Relaxed surfaces of Ag4TeO5 (C2/c)

Miller indices refer to the conventional cell with roughly a = 16.0 Å, b = 6.3 Å, c = 11.4 Å, beta = 105.0°. A slab's termination, or an adsorbate's site, needn't be the most stable one. Unless it was free, the lattice is the bulk crystal's, which may come from another functional.

A (110) slab (32 Ag, 40 O and 8 Te atoms), relaxed in r2SCAN with the first 31 atoms held:
80
Lattice="8.6083 0 0 -2.7811 10.992 0 0 0 27.0496" pbc="T T F"
O 3.873 4.692 11.262
O 3.598 1.323 11.575
O 2.125 6.798 11.784
Ag 3.679 8.629 11.779
Ag 5.496 10.849 11.82
Ag 1.492 2.949 11.929
O 6.513 4.528 12.15
Ag -0.01 5.904 12.544
O 5.126 6.807 12.624
Te 2.881 0.014 12.794
O 1.893 10.039 12.768
Ag 4.617 3.019 12.935
O 6.374 1.275 12.99
Ag -1.906 8.29 13.065
O 1.38 1.138 13.173
Ag 2.914 5.496 13.525
O 4.448 9.854 13.877
Ag 7.733 2.702 13.985
Ag 1.21 7.973 14.114
O -0.546 9.717 14.06
O 3.934 0.953 14.282
Te 2.946 10.979 14.255
O 0.701 4.185 14.425
Ag 5.837 5.088 14.506
O -0.686 6.464 14.9
Ag 4.336 8.043 15.121
Ag 0.331 0.143 15.229
Ag 2.148 2.363 15.271
O 3.702 4.194 15.265
O 2.23 9.669 15.475
O 1.954 6.3 15.787
O 0.011 2.014 7.185
Ag 4.947 4.109 7.744
Ag 1.378 3.26 8.127
Te 7.594 0.945 8.326
O 6.194 2.248 8.331
O -2.452 10.561 8.252
O 3.382 10.65 8.451
O 2.909 4.59 8.674
Ag -0.469 5.734 8.965
Ag 3.639 8.651 8.974
O 1.506 6.934 9.108
O 6.147 4.883 9.499
Ag 2.006 0.87 9.632
Ag -2.25 8.946 9.608
Ag 4.54 2.438 9.858
O 4.167 6.775 9.883
O 8.179 1.307 10.088
Te 2.489 5.707 10.191
Ag 0.677 8.498 10.397
Ag 2.644 10.915 10.608
O 1.035 4.579 10.655
O -1.686 7.168 10.699
Ag 7.293 3.002 10.934
Te 5.593 5.83 11.044
O -0.56 10.043 11.284
O 6.48 0.929 15.716
Te 0.261 5.197 16.034
Ag -1.495 7.981 16.153
Ag 5.341 2.647 16.444
O 7.497 3.925 16.415
O 4.761 6.376 16.388
Ag 0.685 10.435 16.793
Te 3.287 5.267 16.867
O 5.904 9.544 16.899
O 1.629 4.166 17.097
O 1.669 0.697 17.526
Ag -0.49 2.158 17.529
O -0.229 6.243 17.539
Ag 3.487 10.098 17.537
O 4.313 4.044 17.941
Ag 3.08 2.203 18.044
Ag 6.31 5.544 18.083
Ag 1.247 7.953 18.237
O 2.857 6.371 18.374
Te -2.016 10.206 18.525
O 7.964 0.442 18.837
O -0.271 9.521 18.757
Ag 4.36 7.722 18.894
O 5.853 8.908 19.655

A (40-1) slab (48 Ag, 60 O and 12 Te atoms), relaxed in r2SCAN with the first 43 atoms held:
120
Lattice="6.2426 0 0 3.1213 21.9735 0 0 0 26.1358" pbc="T T F"
O 6.046 13.106 10.736
Ag 4.795 17.023 11.194
O 4.052 1.948 11.295
O 7.173 16.22 11.319
Ag 6.739 20.071 11.307
Ag 1.673 1.144 11.42
O 2.718 18.471 11.665
O 6.13 7.419 11.817
Ag 5.413 3.582 11.859
O 2.924 5.062 11.877
Te 1.398 6.224 11.886
Ag 3.745 8.806 12.001
O 5.431 10.728 12.104
Ag 7.803 11.737 12.305
O 3.933 12.745 12.506
Ag 5.619 14.667 12.609
Te 7.966 17.249 12.724
O 6.44 18.412 12.733
O 3.234 16.055 12.794
Ag 3.951 19.891 12.751
O 6.646 5.003 12.945
Ag 4.569 0.356 13.19
Ag 2.625 3.403 13.304
O 2.19 7.254 13.291
O 5.312 21.526 13.316
Ag 4.569 6.45 13.417
O 0.403 1.803 13.662
O 6.356 12.725 13.813
Ag 7.072 8.888 13.856
O 3.318 10.368 13.874
Te 4.845 11.53 13.883
Ag 2.498 14.112 13.998
O 7.054 16.034 14.101
Ag 4.682 17.043 14.302
O 8.552 18.051 14.503
Ag 6.866 19.973 14.606
Te 1.398 0.582 14.721
O 2.924 1.744 14.73
Ag 5.413 3.224 14.748
O 9.251 21.361 14.79
O 5.84 10.309 14.942
O 4.052 4.858 15.312
Ag 1.673 11.756 15.413
O 1.943 12.575 6.821
O 6.675 5.661 7.44
O 8.867 18.81 7.418
Ag 4.692 6.574 7.466
Ag 2.445 14.451 7.58
O 2.764 7.666 7.661
Te 4.298 17.621 7.684
Ag 3.536 11.682 7.778
Ag 7.337 17.503 7.829
Ag 1.735 9.667 7.916
O 5.719 16.242 7.992
Ag 6.734 12.021 8.128
Ag 5.419 3.912 8.295
O 3.029 16.336 8.314
Ag 7.836 20.255 8.404
O 6.09 0.196 8.454
Ag 1.876 1.067 8.536
O 3.924 2.044 8.554
O 2.953 5.248 8.685
Te 1.562 6.537 8.686
O 6.585 8.039 8.778
Ag 4.327 8.831 9.158
O 5.152 11.034 9.162
Ag 5.804 14.676 9.32
O 4.767 18.467 9.307
O 6.773 21.584 9.701
Te 5.009 1.059 9.816
O 3.532 13.276 9.755
O 6.324 2.476 9.908
Ag 2.557 3.447 10.018
Ag 3.951 20.341 9.996
O 6.921 5.464 10.167
Ag 4.6 6.05 10.352
O 2.365 7.337 10.487
Ag 2.335 14.783 10.607
Ag 7.035 9.41 10.731
Te 4.48 11.991 10.747
O 3.025 10.747 10.781
O 9.073 21.947 11.146
Ag 1.759 5.689 15.128
Ag 3.717 8.512 15.24
O 4.062 12.562 15.275
O 5.932 7.019 15.61
O 2.868 15.632 15.827
O 6.137 18.049 15.843
Ag 5.481 14.109 15.93
Te 7.625 16.845 15.879
O 5.444 21.314 16.118
Ag 3.242 19.662 16.155
O 6.577 4.529 16.467
Ag 7.275 8.665 16.547
O 0.86 1.313 16.6
Ag 2.803 3.222 16.62
Te 5.07 5.744 16.82
O 3.68 7.063 17.044
O 6.624 15.651 16.958
Ag 4.636 10.297 17.141
Ag 4.531 16.724 17.191
O 8.589 17.846 17.23
O 2.325 10.316 17.354
Ag 2.731 14.196 17.412
Ag 5.713 2.775 17.594
O 7.05 12.617 17.788
Te 1.852 0.076 17.861
O 4.246 4.401 17.938
Ag 1.886 6.373 17.935
Ag 7.234 19.376 17.882
O 2.858 1.544 18.4
O 6.03 6.335 18.414
Ag 5.067 12.709 18.396
Ag 4.734 0.563 18.731
O 6.042 20.821 18.764
O 3.457 21.619 18.801
Ag 5.899 8.354 18.865
O 6.081 10.399 18.912
Te 1.672 11.304 18.862
O 3.102 12.737 18.89
